Relaxed structures from a DFT study of these cases:
- Sn on Ga's site with added H near the interface of amorphous HfO2 on amorphous InGa3Zn2O8
- Sn on Ga's site near the interface of amorphous HfO2 on amorphous InGa3Zn2O8

They can include metastable forms and reference structures, such as a clean host or a free molecule. Learned potentials proposed many of the starting structures, and made any amorphous part.

A periodic cell (Ga29HHf40In10O160SnZn20, charge +2), relaxed in r2SCAN:
261
Lattice="11 0 0 0 11 0 0 0 25.96" pbc="T T T"
O 6.232 8.466 0.006
Ga 0.876 4.883 0.148
O 0.627 1.37 0.396
Ga 1.818 9.409 0.537
O 4.298 0.025 0.667
O 4.524 5.785 0.743
O 10.285 5.876 0.938
O 0.464 8.172 0.863
O 3.443 8.492 0.919
Zn 4.779 1.921 0.951
In 9.751 2.49 1.084
O 7.727 9.996 1.288
O 1.834 5.566 1.645
Zn 7.305 0.88 1.681
O 7.192 5.878 1.699
Zn 7.074 8.001 1.718
In 9.821 9.865 1.754
Zn 5.703 4.59 1.98
O 1.095 10.423 1.953
Ga 1.433 1.337 2.116
O 6.217 2.648 2.148
Ga 4.53 9.804 2.08
O 3.179 2.071 2.174
Ga 0.529 6.828 2.248
O 9.003 7.81 2.291
O 0.619 3.083 2.384
In 3.494 6.807 2.419
O 9.357 0.901 2.452
Ga 8.908 5.662 2.495
O 8.937 3.773 2.599
Zn 2.602 3.891 2.637
O 5.287 8.115 2.871
O 5.824 0.072 2.969
O 1.733 7.891 3.167
O 4.25 4.889 3.325
O 3.406 10.219 3.5
Zn 7.513 2.946 3.603
O 10.587 5.876 3.551
Zn 4.128 1.082 3.671
Ga 1.573 9.713 3.703
Ga 0.137 4.129 3.852
O 10.297 9.703 3.964
O 1.191 0.796 4.083
O 8.208 6.104 4.343
In 9.072 8.021 4.38
In 10.088 0.842 4.46
Ga 6.754 10.639 4.46
O 1.864 4.368 4.572
Ga 5.444 7.848 4.723
O 3.556 6.929 4.788
O 8.021 0.974 4.947
O 7.11 8.884 4.853
O 10.255 2.981 5.008
Ga 3.507 5.059 5.054
O 3.725 2.095 5.217
O 6.613 3.595 5.154
Ga 7.235 5.226 5.569
O 1.654 9.357 5.57
O 5.874 6.41 5.805
O 5.814 0.26 5.935
In 1.97 1.328 5.974
Ga 2.744 8.007 6.035
Zn 5.03 2.988 6.229
O 9.836 8.028 6.345
O 4.544 8.686 6.347
O 10.855 0.481 6.614
Zn 0.068 9.498 6.629
Ga 7.357 1.127 6.716
Ga 10.516 3.329 6.765
H 7.457 8.384 6.81
O 3.785 4.608 6.886
O 10.9 5.107 7.103
Ga 4.697 10.386 7.079
O 1.248 2.855 7.269
O 8.072 5.204 7.301
O 3.008 0.061 7.368
Zn 1.837 5.123 7.474
Sn 9.559 6.503 7.501
O 2.1 7.16 7.527
Zn 5.439 7.207 7.474
O 6.315 2.381 7.574
O 9.173 2.426 7.65
O 7.331 8.036 7.717
O 8.278 10.851 7.755
Ga 9.873 0.704 8.227
O 0.406 9.719 8.615
O 5.732 10.488 8.585
In 7.7 3.572 8.738
Ga 2.185 10.29 8.848
Ga 7.384 9.557 8.865
Zn 1.767 2.518 9.041
Ga 4.193 4.58 9.013
O 4.534 6.61 8.998
O 3.794 2.759 9.126
Zn 5.441 1.491 9.202
O 10.138 6.917 9.318
Ga 2.694 7.27 9.345
O 3.428 9.076 9.446
O 2.415 5.316 9.527
O 6.017 4.584 9.627
O 1.922 0.698 9.948
Ga 10.7 8.698 10.033
O 9.898 0.962 10.059
O 7.157 1.99 10.089
O 8.881 9.33 10.071
In 6.171 6.551 10.408
O 6.368 8.745 10.36
O 8.831 4.121 10.487
O 1.322 7.776 10.572
Ga 4.78 9.799 10.642
O 4.792 0.62 10.798
O 1.146 3.046 10.764
Ga 9.522 5.824 10.755
Ga 8.29 0.878 11.034
O 8.084 6.84 11.104
Zn 0.494 0.391 11.164
In 3.283 1.918 11.248
Ga 1.823 4.731 11.38
Zn 7.19 3.402 11.598
O 3.566 3.979 11.599
Ga 7.904 8.776 11.647
O 10.967 5.233 11.676
O 0.04 9.532 11.825
O 4.976 6.626 12.048
In 10.26 3.079 12.054
O 7.622 10.616 12.181
O 4.501 9.288 12.361
O 8.314 2.041 12.515
Ga 1.13 7.943 12.473
Ga 4.636 4.97 12.645
O 10.919 1.211 12.808
O 2.1 6.221 12.792
O 2.72 0.826 12.901
O 6.199 4.085 12.996
O 1.267 3.622 13.322
O 10.562 7.312 13.343
Zn 5.7 8.061 13.265
O 7.608 8.168 13.338
Zn 10.343 10.342 13.469
Zn 3.43 10.137 13.613
O 9.684 4.151 13.813
Hf 0.253 5.443 13.875
O 2.078 8.546 14.023
Hf 7.363 0.765 14.101
Hf 1.505 1.83 14.133
O 4.263 5.146 14.471
Zn 8.914 7.371 14.541
O 5.671 1.975 14.736
Hf 3.172 6.884 14.724
O 8.896 10.644 14.716
O 4.905 7.894 15.002
O 0.535 10.817 15.034
Hf 5.777 3.965 15.092
O 6.096 10.558 15.244
O 8.388 2.101 15.343
O 1.655 5.627 15.366
O 2.955 2.323 15.506
O 3.277 10.494 15.5
O 7.362 5.026 15.602
O 10.078 5.904 15.605
O 0.276 2.245 15.72
Hf 9.163 4.024 15.841
Hf 9.896 0.834 16.097
Hf 4.566 0.904 16.14
O 7.954 7.857 16.151
Hf 1.539 9.447 16.163
Hf 6.167 8.836 16.441
O 2.676 7.653 16.594
O 10.975 8.085 16.684
Hf 1.805 2.983 17.147
O 5.409 3.972 17.058
O 10.966 4.12 17.092
Hf 0.687 6.194 17.085
O 10.136 10.371 17.477
O 5.95 1.214 17.593
O 5.484 7.193 17.581
O 8.45 4.271 17.743
Hf 9.134 8.485 17.737
Hf 6.863 5.62 17.815
O 9.504 1.835 17.865
O 3.491 1.872 17.891
O 7.489 9.694 17.883
O 4.911 9.75 17.861
O 2.132 10.091 17.886
O 2.195 4.813 18.012
Hf 3.681 8.084 18.428
O 1.031 1.765 18.537
O 8.246 6.848 18.692
Hf 5.271 2.841 18.798
Hf 10.06 3.651 18.927
O 10.76 5.771 18.921
O 1.661 7.515 18.98
Hf 10.087 0.422 19.231
Hf 6.422 10.96 19.198
Hf 2.686 0.495 19.315
O 6.117 4.754 19.449
O 10.141 8.446 19.535
O 3.844 6.457 19.662
O 6.92 2.1 19.783
Hf 1.793 5.621 19.919
O 4.639 0.943 19.981
O 3.273 9.431 20.072
O 8.368 10.816 20.09
O 0.783 10.797 20.18
O 0.75 3.895 20.322
O 8.888 4.543 20.315
O 9.881 2.077 20.442
O 4.186 3.46 20.427
Hf 9.468 6.526 20.458
Hf 0.969 8.78 20.5
O 6.135 9.758 20.89
O 2.378 1.597 21.117
Hf 4.748 5.346 21.174
Hf 7.576 3.292 21.263
O 0.412 6.803 21.275
O 8.05 7.71 21.317
Hf 0.575 2.275 21.514
O 2.668 5.614 21.746
Hf 8.089 9.657 21.781
Hf 4.38 9.07 21.851
O 10.258 9.475 21.917
Hf 4.217 2.028 21.986
O 6.64 4.941 21.999
O 5.281 7.203 22.015
O 2.287 8.466 22.132
O 6.225 2.172 22.503
O 9.137 5.783 22.538
O 4.259 10.988 22.519
O 8.704 2.818 22.895
O 4.245 3.992 22.892
Hf 7.226 6.725 22.953
O 0.517 3.472 23.113
Hf 1.636 6.796 23.061
O 0.437 0.949 23.227
O 7.108 8.778 23.442
O 8.66 10.783 23.466
Hf 10.654 10.174 23.711
Hf 9.706 4.348 23.8
O 3.192 1.746 24.015
O 0.361 8.246 23.982
O 4.24 8.949 24.008
Hf 7.12 2.259 24.392
O 3.087 6.37 24.418
O 0.299 5.82 24.493
O 5.783 5.998 24.471
Hf 3.952 10.895 24.548
O 6.093 0.365 24.705
Hf 1.29 2.176 24.664
Hf 4.138 4.506 24.761
O 8.398 6.817 24.785
O 8.053 4.022 24.988
O 1.941 10.371 24.962
Hf 7.494 9.97 25.106
Hf 4.617 7.487 25.331
O 5.448 3.064 25.416
Hf 10.189 7.393 25.379
O 10.684 3.524 25.507
O 2.339 3.834 25.482
O 9.612 9.478 25.48
Zn 7.239 5.553 25.779
O 8.226 1.386 25.892

A periodic cell (Ga29HHf40In10O160SnZn20, charge +2), relaxed in r2SCAN:
261
Lattice="11 0 0 0 11 0 0 0 25.96" pbc="T T T"
O 6.214 8.467 0.018
Ga 0.812 4.917 0.142
O 0.555 1.325 0.362
Ga 1.789 9.387 0.553
O 4.229 0 0.655
O 4.493 5.796 0.723
O 10.229 5.883 0.948
O 0.464 8.136 0.946
Zn 4.731 1.893 0.956
O 3.405 8.47 0.974
In 9.706 2.487 1.087
O 7.687 10.031 1.29
O 1.794 5.607 1.62
Zn 7.27 0.91 1.672
O 7.143 5.871 1.683
Zn 7.006 8.038 1.764
In 9.762 9.892 1.79
Zn 5.668 4.553 1.888
O 1.03 10.401 1.959
Ga 1.363 1.298 2.095
O 3.098 2.036 2.123
O 6.24 2.64 2.117
Ga 4.447 9.8 2.108
O 0.513 3.038 2.317
Ga 0.553 6.838 2.336
O 8.927 7.845 2.311
Zn 2.439 3.865 2.443
O 9.28 0.934 2.516
Ga 8.858 5.757 2.482
In 3.533 6.734 2.491
O 8.979 3.841 2.665
O 5.733 0.104 2.889
O 5.247 8.106 2.926
O 4.151 4.694 3.149
O 1.781 7.85 3.345
O 3.312 10.284 3.494
Zn 7.45 3.108 3.58
O 10.513 5.922 3.568
Zn 4.059 1.124 3.675
Ga 1.482 9.754 3.743
Ga 10.922 4.087 3.764
O 10.294 9.708 3.969
O 1.121 0.816 4.094
O 8.072 6.174 4.311
O 1.676 4.304 4.415
In 9.029 8.053 4.431
Ga 6.689 10.696 4.363
In 10.007 0.846 4.544
O 3.694 6.609 4.799
Ga 5.535 7.869 4.801
O 7.102 8.97 4.772
Ga 3.408 4.586 4.868
O 7.978 0.821 5.124
O 3.64 2.355 5.109
O 10.164 2.984 5.058
O 6.487 3.74 5.085
Ga 7.223 5.284 5.627
O 1.594 9.309 5.59
O 5.55 0.349 5.707
Ga 2.65 7.859 5.698
In 1.948 1.394 5.952
O 4.371 8.685 6.061
Zn 5.108 2.892 6.239
O 6.128 6.685 6.152
O 9.838 8.015 6.366
O 10.937 0.508 6.658
O 3.826 4.534 6.697
Zn 0.032 9.506 6.672
Ga 7.131 0.688 6.848
Ga 10.536 3.455 6.774
Ga 4.605 10.273 6.879
O 10.942 5.215 7.109
Zn 4.495 6.341 7.106
O 3.031 0.119 7.332
O 1.309 2.957 7.258
O 8.183 5.057 7.254
O 2.437 7.007 7.402
H 7.01 7.418 7.358
O 6.395 2.26 7.537
Zn 1.893 5.033 7.506
Sn 9.508 6.533 7.581
O 9.404 2.519 7.849
O 8.47 10.737 7.795
O 7.598 7.615 8.147
O 6.015 10.451 8.091
Ga 9.939 0.775 8.257
O 0.499 9.626 8.613
In 7.758 3.486 8.726
Ga 7.525 9.427 8.819
Ga 2.248 10.266 8.798
Zn 1.77 2.526 9.03
Zn 5.471 1.445 9.125
O 4.539 6.417 9.064
O 3.837 2.748 9.175
Ga 2.742 7.217 9.335
O 3.523 9.03 9.335
O 10.256 6.879 9.368
Ga 4.226 4.516 9.614
O 2.352 5.289 9.584
O 6.164 4.508 9.81
O 1.92 0.67 9.899
O 9.932 0.941 10.117
O 7.162 1.914 10.072
In 6.36 6.634 10.134
Ga 10.777 8.667 10.055
O 8.965 9.292 10.123
O 6.414 8.844 10.316
O 8.898 4.095 10.506
O 4.733 0.47 10.565
O 1.437 7.812 10.586
Ga 4.75 9.668 10.683
O 1.287 2.994 10.818
Ga 9.575 5.809 10.78
Ga 8.3 0.85 11.045
O 8.148 6.841 11.142
Zn 0.527 0.371 11.162
In 3.316 1.855 11.183
O 3.739 4.077 11.489
Ga 1.86 4.715 11.464
Zn 7.217 3.444 11.554
O 0.002 5.179 11.715
Ga 7.96 8.774 11.672
O 5.206 6.656 11.881
O 0.12 9.53 11.855
In 10.273 3.043 12.038
O 7.636 10.61 12.215
O 4.473 9.224 12.394
O 8.341 2.04 12.505
Ga 1.194 7.953 12.489
Ga 4.824 5.073 12.6
O 0.049 1.24 12.829
O 2.158 6.248 12.801
O 2.912 0.886 12.936
O 6.254 4.035 13.034
Zn 5.757 8.004 13.244
O 1.447 3.686 13.309
O 10.614 7.3 13.337
O 7.656 8.189 13.365
Zn 10.422 10.354 13.484
Zn 3.487 10.134 13.674
O 9.805 4.076 13.851
Hf 0.293 5.442 13.891
Hf 7.425 0.768 14.117
Hf 1.642 1.898 14.121
O 2.111 8.553 14.061
O 4.302 5.197 14.388
Zn 8.966 7.401 14.553
Hf 3.196 6.899 14.746
O 8.962 10.653 14.721
O 5.747 1.971 14.765
O 4.942 7.901 14.985
O 0.579 10.779 15.04
Hf 5.733 3.956 15.104
O 8.48 2.101 15.347
O 6.137 10.558 15.257
O 1.685 5.63 15.384
O 3.09 2.408 15.507
O 3.297 10.526 15.534
O 7.335 5.011 15.602
O 10.08 5.916 15.591
O 0.451 2.188 15.744
Hf 9.138 4.05 15.839
Hf 9.983 0.84 16.095
Hf 4.619 0.912 16.157
O 7.976 7.862 16.16
Hf 1.557 9.437 16.192
Hf 6.19 8.836 16.451
O 2.712 7.661 16.616
O 10.994 8.075 16.7
O 5.4 3.98 17.081
O 10.967 4.107 17.066
Hf 0.687 6.178 17.095
Hf 1.855 2.987 17.16
O 10.166 10.371 17.479
O 5.983 1.222 17.616
O 5.495 7.192 17.586
O 8.452 4.271 17.75
Hf 6.857 5.614 17.836
Hf 9.147 8.487 17.75
O 9.55 1.835 17.859
O 3.515 1.857 17.895
O 7.508 9.694 17.9
O 4.937 9.751 17.88
O 2.156 10.083 17.913
O 2.189 4.825 18.023
Hf 3.692 8.091 18.452
O 1.068 1.784 18.559
O 8.246 6.848 18.702
Hf 5.281 2.838 18.823
Hf 10.075 3.651 18.924
O 10.758 5.771 18.92
O 1.667 7.526 19.005
Hf 10.091 0.422 19.237
Hf 6.432 10.957 19.218
Hf 2.694 0.501 19.33
O 6.132 4.744 19.473
O 10.139 8.452 19.553
O 3.847 6.445 19.663
O 6.929 2.1 19.808
Hf 1.79 5.634 19.935
O 4.645 0.952 19.995
O 3.288 9.434 20.096
O 8.379 10.818 20.107
O 0.784 10.8 20.185
O 0.752 3.906 20.332
O 8.896 4.538 20.317
O 9.892 2.079 20.439
O 4.182 3.466 20.44
Hf 9.459 6.526 20.468
Hf 0.963 8.79 20.522
O 6.141 9.773 20.913
O 2.376 1.601 21.131
Hf 4.731 5.352 21.196
Hf 7.566 3.316 21.272
O 0.399 6.805 21.287
O 8.053 7.725 21.33
Hf 0.573 2.283 21.521
O 2.661 5.636 21.762
Hf 8.101 9.668 21.805
Hf 4.383 9.086 21.871
Hf 4.204 2.038 22.007
O 6.621 4.954 22.016
O 5.274 7.217 22.008
O 10.273 9.48 21.952
O 2.268 8.481 22.154
O 4.251 0.003 22.535
O 6.208 2.189 22.518
O 9.108 5.784 22.534
O 8.684 2.824 22.903
O 4.22 4 22.912
Hf 7.206 6.745 22.957
O 0.493 3.486 23.119
Hf 1.61 6.814 23.079
O 0.432 0.958 23.231
O 7.079 8.8 23.445
O 8.666 10.775 23.499
Hf 9.676 4.36 23.805
Hf 10.667 10.181 23.753
O 3.156 1.754 24.037
O 0.353 8.251 24.037
O 4.218 8.955 24.022
Hf 7.083 2.283 24.406
O 3.056 6.382 24.431
O 0.255 5.835 24.497
O 5.752 6.024 24.467
Hf 3.907 10.897 24.56
O 6.069 0.382 24.731
Hf 1.249 2.198 24.674
Hf 4.098 4.525 24.78
O 8.386 6.848 24.777
O 8.016 4.046 24.987
O 1.901 10.337 24.968
Hf 7.471 9.983 25.117
O 5.408 3.081 25.448
Hf 10.161 7.409 25.431
Hf 4.589 7.501 25.358
O 10.647 3.531 25.512
O 2.298 3.852 25.517
O 9.607 9.486 25.529
Zn 7.217 5.597 25.764
O 8.214 1.408 25.886

A periodic cell (Ga29HHf40In10O160SnZn20, charge +2), relaxed in r2SCAN:
261
Lattice="11 0 0 0 11 0 0 0 25.96" pbc="T T T"
O 6.203 8.484 0.019
Ga 0.874 4.884 0.137
O 0.609 1.354 0.41
Ga 1.802 9.423 0.54
O 4.232 0.028 0.649
O 4.515 5.789 0.748
O 10.287 5.89 0.93
O 0.443 8.192 0.875
O 3.417 8.493 0.911
Zn 4.747 1.914 0.954
In 9.765 2.474 1.095
O 7.742 9.994 1.287
Zn 7.292 0.885 1.643
O 1.832 5.554 1.635
O 7.185 5.874 1.723
Zn 7.052 8.005 1.717
In 9.819 9.881 1.766
Zn 5.666 4.594 1.966
O 1.077 10.424 1.98
Ga 1.419 1.326 2.144
O 6.234 2.666 2.075
Ga 4.486 9.804 2.057
O 3.164 2.047 2.188
Ga 0.558 6.838 2.239
O 8.982 7.808 2.278
O 0.603 3.064 2.388
In 3.495 6.768 2.449
O 9.307 0.926 2.519
Ga 8.936 5.719 2.476
O 9.011 3.825 2.592
Zn 2.57 3.867 2.636
O 5.794 0.095 2.871
O 5.239 8.107 2.857
O 1.77 7.896 3.148
O 4.216 4.824 3.316
Zn 7.519 3.048 3.477
O 10.626 5.9 3.542
O 3.396 10.226 3.506
Zn 4.102 1.067 3.721
Ga 1.574 9.707 3.723
Ga 0.078 4.122 3.836
O 10.298 9.683 3.982
O 1.164 0.812 4.132
Ga 6.739 10.648 4.346
O 8.293 6.115 4.379
In 9.03 8.056 4.366
In 10.05 0.844 4.536
O 1.819 4.244 4.596
Ga 5.449 7.857 4.698
O 7.084 8.898 4.739
O 3.529 6.785 4.802
O 6.646 3.587 5.04
O 8.036 0.725 5.145
O 10.215 3.007 5.052
Ga 3.485 4.903 5.087
O 3.715 2.234 5.173
Ga 7.236 5.204 5.521
O 1.639 9.22 5.546
O 5.602 0.253 5.703
O 5.947 6.453 5.75
In 1.916 1.641 5.957
Ga 2.734 7.875 6.013
Zn 5.177 2.919 6.171
O 4.509 8.625 6.308
O 9.623 8.3 6.542
O 10.96 0.583 6.683
Zn 0.251 9.618 6.715
Ga 10.388 3.533 6.784
O 4.054 4.526 6.844
H 8.977 8.99 6.83
Ga 7.14 0.658 6.851
Ga 4.583 10.357 6.936
O 10.613 5.366 7.055
O 2.959 0.127 7.308
O 1.188 3.184 7.303
O 7.967 5.071 7.267
Zn 5.557 7.211 7.43
O 6.382 2.211 7.53
O 2.06 7.179 7.564
Zn 1.431 5.316 7.747
Sn 9.147 6.618 7.697
O 8.483 10.623 7.748
O 9.296 2.51 7.822
O 7.415 7.684 8.12
O 5.993 10.505 8.165
Ga 9.897 0.775 8.251
In 7.661 3.497 8.736
O 0.457 9.72 8.666
Ga 4.191 4.599 8.796
Ga 2.224 10.367 8.847
O 4.524 6.642 8.916
Ga 7.442 9.413 8.896
Zn 1.728 2.606 9.029
Zn 5.399 1.514 9.131
O 3.76 2.786 9.121
Ga 2.745 7.308 9.348
O 10.161 6.905 9.37
O 3.476 9.128 9.393
O 5.985 4.582 9.518
O 2.404 5.336 9.517
O 1.872 0.773 9.918
O 9.855 0.939 10.099
O 7.087 1.971 10.13
Ga 10.738 8.687 10.074
O 8.908 9.297 10.164
In 6.21 6.563 10.26
O 6.333 8.831 10.376
O 8.792 4.139 10.513
O 4.69 0.535 10.588
O 1.39 7.8 10.591
Ga 4.718 9.74 10.737
O 1.106 3.087 10.767
Ga 9.496 5.838 10.817
Ga 8.247 0.868 11.057
Zn 0.476 0.406 11.16
In 3.293 1.935 11.197
O 8.043 6.842 11.155
Ga 1.823 4.75 11.39
Zn 7.226 3.426 11.63
O 3.531 3.971 11.649
O 10.964 5.256 11.7
Ga 7.881 8.779 11.699
O 0.095 9.546 11.846
O 5.025 6.633 11.936
In 10.264 3.077 12.064
O 7.564 10.626 12.22
O 4.45 9.255 12.433
O 8.33 2.035 12.529
Ga 1.151 7.955 12.496
Ga 4.657 5.003 12.587
O 10.963 1.221 12.828
O 2.104 6.243 12.81
O 2.8 0.868 12.893
O 6.185 4.086 12.995
O 1.26 3.64 13.342
Zn 5.687 7.981 13.262
O 10.561 7.332 13.35
O 7.586 8.182 13.386
Zn 10.378 10.346 13.483
Zn 3.412 10.158 13.673
O 9.676 4.159 13.816
Hf 0.245 5.454 13.885
Hf 7.381 0.763 14.125
Hf 1.558 1.857 14.128
O 2.07 8.559 14.065
O 4.267 5.194 14.42
Zn 8.92 7.391 14.56
O 5.702 1.988 14.742
Hf 3.159 6.894 14.746
O 8.919 10.642 14.726
O 4.899 7.902 15.009
O 0.55 10.801 15.038
Hf 5.731 3.98 15.085
O 6.097 10.569 15.262
O 8.432 2.102 15.351
O 1.649 5.628 15.378
O 3.013 2.383 15.5
O 3.262 10.533 15.542
O 7.328 5.027 15.6
O 10.063 5.915 15.607
O 0.361 2.207 15.747
Hf 9.127 4.044 15.837
Hf 9.931 0.837 16.102
Hf 4.58 0.93 16.146
O 7.943 7.846 16.172
Hf 1.521 9.442 16.193
Hf 6.163 8.842 16.447
O 2.671 7.659 16.615
O 10.964 8.079 16.697
O 5.386 3.978 17.058
O 10.95 4.112 17.078
Hf 0.672 6.184 17.093
Hf 1.818 2.985 17.152
O 10.158 10.37 17.483
O 5.958 1.226 17.602
O 5.474 7.2 17.587
O 8.434 4.274 17.747
Hf 9.128 8.487 17.749
Hf 6.849 5.631 17.818
O 9.515 1.832 17.869
O 3.493 1.865 17.89
O 7.495 9.707 17.882
O 4.92 9.752 17.883
O 2.134 10.073 17.917
O 2.179 4.82 18.018
Hf 3.673 8.094 18.442
O 1.042 1.772 18.554
O 8.235 6.85 18.704
Hf 5.271 2.848 18.804
Hf 10.054 3.651 18.924
O 10.747 5.768 18.923
O 1.651 7.518 18.998
Hf 10.081 0.422 19.239
Hf 6.417 10.96 19.202
Hf 2.683 0.498 19.323
O 6.103 4.764 19.448
O 10.13 8.445 19.546
O 3.835 6.46 19.667
O 6.917 2.107 19.795
Hf 1.784 5.625 19.927
O 4.638 0.949 19.986
O 3.275 9.435 20.089
O 8.363 10.817 20.097
O 0.776 10.801 20.191
O 0.74 3.899 20.328
O 8.882 4.541 20.32
O 9.874 2.079 20.446
O 4.177 3.461 20.427
Hf 9.457 6.522 20.468
Hf 0.958 8.784 20.511
O 6.132 9.754 20.89
O 2.376 1.594 21.127
Hf 4.742 5.345 21.174
Hf 7.579 3.289 21.276
O 0.4 6.799 21.283
O 8.043 7.705 21.33
Hf 0.572 2.277 21.515
O 2.661 5.615 21.752
Hf 8.082 9.653 21.784
Hf 4.379 9.068 21.857
O 10.253 9.471 21.924
Hf 4.215 2.027 21.987
O 6.633 4.939 22.001
O 5.274 7.199 22.02
O 2.277 8.465 22.137
O 6.222 2.172 22.515
O 4.27 10.988 22.52
O 9.123 5.779 22.555
O 8.703 2.809 22.907
O 4.239 3.991 22.891
Hf 7.213 6.721 22.964
O 0.515 3.468 23.119
Hf 1.627 6.795 23.064
O 0.421 0.952 23.227
O 7.083 8.78 23.441
O 8.649 10.776 23.467
Hf 10.651 10.173 23.717
Hf 9.702 4.34 23.807
O 3.176 1.741 24.006
O 0.357 8.245 23.988
O 4.218 8.947 24.011
Hf 7.11 2.261 24.402
O 3.073 6.366 24.426
O 0.286 5.821 24.493
O 5.773 6.001 24.482
Hf 3.932 10.893 24.544
O 6.088 0.365 24.733
Hf 1.279 2.164 24.672
Hf 4.13 4.504 24.757
O 8.376 6.844 24.803
O 8.039 4.032 24.987
O 1.908 10.379 24.956
Hf 7.489 9.96 25.102
Hf 4.594 7.489 25.34
O 5.427 3.056 25.407
Hf 10.178 7.4 25.382
O 10.681 3.521 25.513
O 2.333 3.824 25.48
O 9.61 9.486 25.48
Zn 7.232 5.56 25.794
O 8.245 1.395 25.892
